Relaxed point defects in Ag2HgGeSe3S (Cm)

Each is one defect in a periodic cell, named by the atoms that it adds and removes. Nearby atoms may have rearranged, and its site needn't be the most stable one. Unless it was free, the lattice is the bulk crystal's, which may come from another functional.

Ni in place of one Ag atom (Ag11Ge6Hg6NiS6Se18, charge +2, atomic moments summing to 1 μB), loosely relaxed in r2SCAN+rVV10:
48
Lattice="4.0566 -8.2176 -5.9026 4.1651 -8.2176 5.9157 -8.2217 -8.2176 -0.0131" pbc="T T T"
S -4.196 -16.247 -4.446
S -0.106 -12.36 -4.319
Ge -1.984 -12.415 -3.126
Hg -5.921 -12.312 -3.081
Ge 2.145 -8.128 -3.121
Hg -1.761 -16.435 -3.042
Hg 2.311 -12.298 -2.997
Hg -1.791 -8.211 -2.997
Se -2.182 -10.514 -1.697
Se 1.966 -10.019 -1.667
Se -2.183 -18.634 -1.607
Se 1.967 -14.545 -1.602
Se -2.154 -14.239 -1.606
Se -6.269 -10.151 -1.605
Se 1.941 -6.297 -1.624
Se -2.187 -5.992 -1.608
Se 1.904 -18.265 -1.548
Se 6.261 -14.161 -1.48
Ni -0.135 -22.77 -0.015
Ag 3.93 -18.729 -0.014
Ag -0.159 -14.594 0.026
Ag -4.285 -14.2 0.008
Ag 3.999 -14.212 -0.036
Ag -4.247 -10.502 -0.019
Ag 3.897 -10.485 -0.012
Ag -0.184 -10.099 -0.03
Ag -0.186 -6.372 -0.006
Ag -4.305 -5.997 -0.02
Ag -0.237 -18.28 0.085
Ag -0.111 -1.847 0.086
Se 0.306 -20.678 1.158
Se -3.828 -16.454 1.306
Se 4.443 -16.455 1.28
Se -3.721 -8.243 1.271
Se 0.378 -4.144 1.334
Se 0.288 -12.331 1.353
S -4.147 -12.334 1.61
S 4.023 -12.342 1.588
S -0.041 -8.233 1.605
S -0.132 -16.414 1.691
Ge -1.899 -8.21 2.848
Ge -2.02 -16.467 2.885
Ge -5.99 -12.284 2.853
Ge 2.183 -12.326 2.851
Hg -1.767 -12.3 2.983
Hg 2.32 -8.239 2.96
Se -2.228 -14.577 4.431
Se 2.044 -10.485 4.361
